Relaxed crystal structures

CaOs4B4 (P42/n), relaxed in r2SCAN:
{"group": "P4_2/n", "origin": 2, "cell": {"a": 7.506, "c": 4.022}, "sites": [["Ca", "2b", 0.25, 0.25, 0.75], ["Os", "8g", 0.6056, 0.1395, 0.1329], ["B", "8g", 0.5356, 0.4147, 0.1361]]}

CaWB4 (Pbam), relaxed in r2SCAN:
{"group": "Pbam", "cell": {"a": 6.149, "b": 11.89, "c": 3.455}, "sites": [["Ca", "4g", 0.1248, 0.1509, 0], ["W", "4g", 0.1296, 0.4149, 0], ["B", "4h", 0.291, 0.3137, 0.5], ["B", "4h", 0.3672, 0.4683, 0.5], ["B", "4h", 0.3834, 0.0481, 0.5], ["B", "4h", 0.4768, 0.1936, 0.5]]}

CaOs3B2 (P6/mmm), relaxed in r2SCAN:
{"group": "P6/mmm", "cell": {"a": 5.599, "c": 2.941}, "sites": [["Ca", "1a", 0, 0, 0], ["B", "2c", "1/3", "2/3", 0], ["Os", "3g", 0.5, 0, 0.5]]}

CaRu4B4 (P42/n), relaxed in PBEsol:
{"group": "P4_2/n", "origin": 2, "cell": {"a": 7.333, "c": 4.065}, "sites": [["Ca", "2b", 0.25, 0.25, 0.75], ["Ru", "8g", 0.6104, 0.1355, 0.1358], ["B", "8g", 0.5527, 0.4209, 0.1366]]}

CaRe4Si2 (Cmmm), relaxed in r2SCAN:
{"group": "Cmmm", "cell": {"a": 4.131, "b": 13.94, "c": 4.109}, "sites": [["Ca", "2a", 0, 0, 0], ["Re", "4j", 0, 0.1899, 0.5], ["Re", "4i", 0, 0.3034, 0], ["Si", "4j", 0, 0.4106, 0.5]]}

CaRe4Si2 (P42/mnm), relaxed in r2SCAN:
{"group": "P4_2/mnm", "cell": {"a": 7.315, "c": 4.169}, "sites": [["Ca", "2a", 0, 0, 0], ["Re", "8i", 0.1565, 0.5973, 0], ["Si", "4f", 0.2946, 0.2946, 0]]}

CaRe4Si2 (Pnnm), relaxed in r2SCAN:
{"group": "Pnnm", "cell": {"a": 7.616, "b": 7.031, "c": 4.181}, "sites": [["Ca", "2a", 0, 0, 0], ["Re", "4g", 0.1597, 0.5823, 0], ["Re", "4g", 0.611, 0.1541, 0], ["Si", "4g", 0.3102, 0.2748, 0]]}

CaYOs4 (P63mc), relaxed in PBEsol:
{"group": "P6_3mc", "cell": {"a": 5.259, "c": 8.739}, "sites": [["Ca", "2b", "1/3", "2/3", 0.063], ["Y", "2b", "1/3", "2/3", 0.4316], ["Os", "2a", 0, 0, -0.0005], ["Os", "6c", 0.8282, 0.1718, 0.2483]]}

CaIr4B4 (P42/n), relaxed in PBEsol:
{"group": "P4_2/n", "origin": 2, "cell": {"a": 7.537, "c": 3.977}, "sites": [["Ca", "2b", 0.25, 0.25, 0.75], ["Ir", "8g", 0.5979, 0.1368, 0.1402], ["B", "8g", 0.5303, 0.4076, 0.14]]}

CaRe4B4 (P42/n), relaxed in r2SCAN:
{"group": "P4_2/n", "origin": 2, "cell": {"a": 7.377, "c": 4.228}, "sites": [["Ca", "2b", 0.25, 0.25, 0.75], ["Re", "8g", 0.6174, 0.1223, 0.1093], ["B", "8g", 0.5669, 0.4248, 0.1141]]}

CaRe4B4 (P42/n), relaxed in PBEsol:
{"group": "P4_2/n", "origin": 2, "cell": {"a": 7.344, "c": 4.219}, "sites": [["Ca", "2b", 0.25, 0.25, 0.75], ["Re", "8g", 0.6174, 0.1223, 0.1104], ["B", "8g", 0.5671, 0.4251, 0.1149]]}

Ca2Re8BeB7 (P1), relaxed in PBEsol:
{"group": "P1", "cell": {"a": 7.354, "b": 7.376, "c": 4.235, "alpha": 90.13, "beta": 89.91, "gamma": 90.77}, "sites": [["Ca", "1a", 0.25, 0.25, 0.745], ["Ca", "1a", 0.748, 0.7425, 0.1712], ["Re", "1a", 0.6142, 0.1174, 0.2771], ["Re", "1a", 0.893, 0.3649, 0.2781], ["Re", "1a", 0.109, 0.8706, 0.5591], ["Re", "1a", 0.3839, 0.6288, 0.5582], ["Re", "1a", 0.1243, 0.6112, 1.0607], ["Re", "1a", 0.37, 0.8866, 1.0607], ["Re", "1a", 0.628, 0.3858, 0.7755], ["Re", "1a", 0.8706, 0.1081, 0.7777], ["Be", "1a", 0.559, 0.4205, 0.2807], ["B", "1a", 0.9279, 0.0648, 0.2828], ["B", "1a", 0.4228, 0.9311, 0.5556], ["B", "1a", 0.0729, 0.565, 0.555], ["B", "1a", 0.0662, 0.9237, 1.0524], ["B", "1a", 0.4257, 0.581, 1.0463], ["B", "1a", 0.9261, 0.4251, 0.7829], ["B", "1a", 0.569, 0.0725, 0.7816]]}

CaRe4BeB3 (P2), relaxed in r2SCAN:
{"group": "P2", "cell": {"a": 7.45, "b": 4.262, "c": 7.41, "beta": 91.72}, "sites": [["Ca", "1a", 0, 0.745, 0], ["Ca", "1d", 0.5, 0.1311, 0.5], ["Re", "2e", 0.873, 0.2447, 0.361], ["Re", "2e", 0.3792, 0.528, 0.1356], ["Re", "2e", 0.3631, 0.0328, 0.8753], ["Re", "2e", 0.1382, 0.7454, 0.3781], ["Be", "2e", 0.1741, 0.2507, 0.3075], ["B", "2e", 0.6821, 0.528, 0.1746], ["B", "2e", 0.3325, 0.0146, 0.1767], ["B", "2e", 0.175, 0.7484, 0.6755]]}

Ca2Re8BeB7 (Cm), relaxed in r2SCAN:
{"group": "Cm", "cell": {"a": 10.539, "b": 10.4, "c": 4.25, "beta": 89.86}, "sites": [["Ca", "4b", 0, 0.252, 0.16], ["Re", "2a", 0.6218, 0, 1.017], ["Re", "2a", 0.8806, 0, 1.015], ["Re", "2a", 0.3774, 0, 0.798], ["Re", "2a", 0.1182, 0, 0.7984], ["Re", "4b", 0.2555, 0.3679, 0.5198], ["Re", "4b", 0.7484, 0.3698, 0.3047], ["Be", "2a", 0.5698, 0, 0.5218], ["B", "2a", 0.9308, 0, 0.5198], ["B", "2a", 0.0717, 0, 0.2931], ["B", "2a", 0.4213, 0, 0.2877], ["B", "4b", 0.7492, 0.3214, 0.8006], ["B", "4b", 0.2491, 0.3239, 1.024]]}
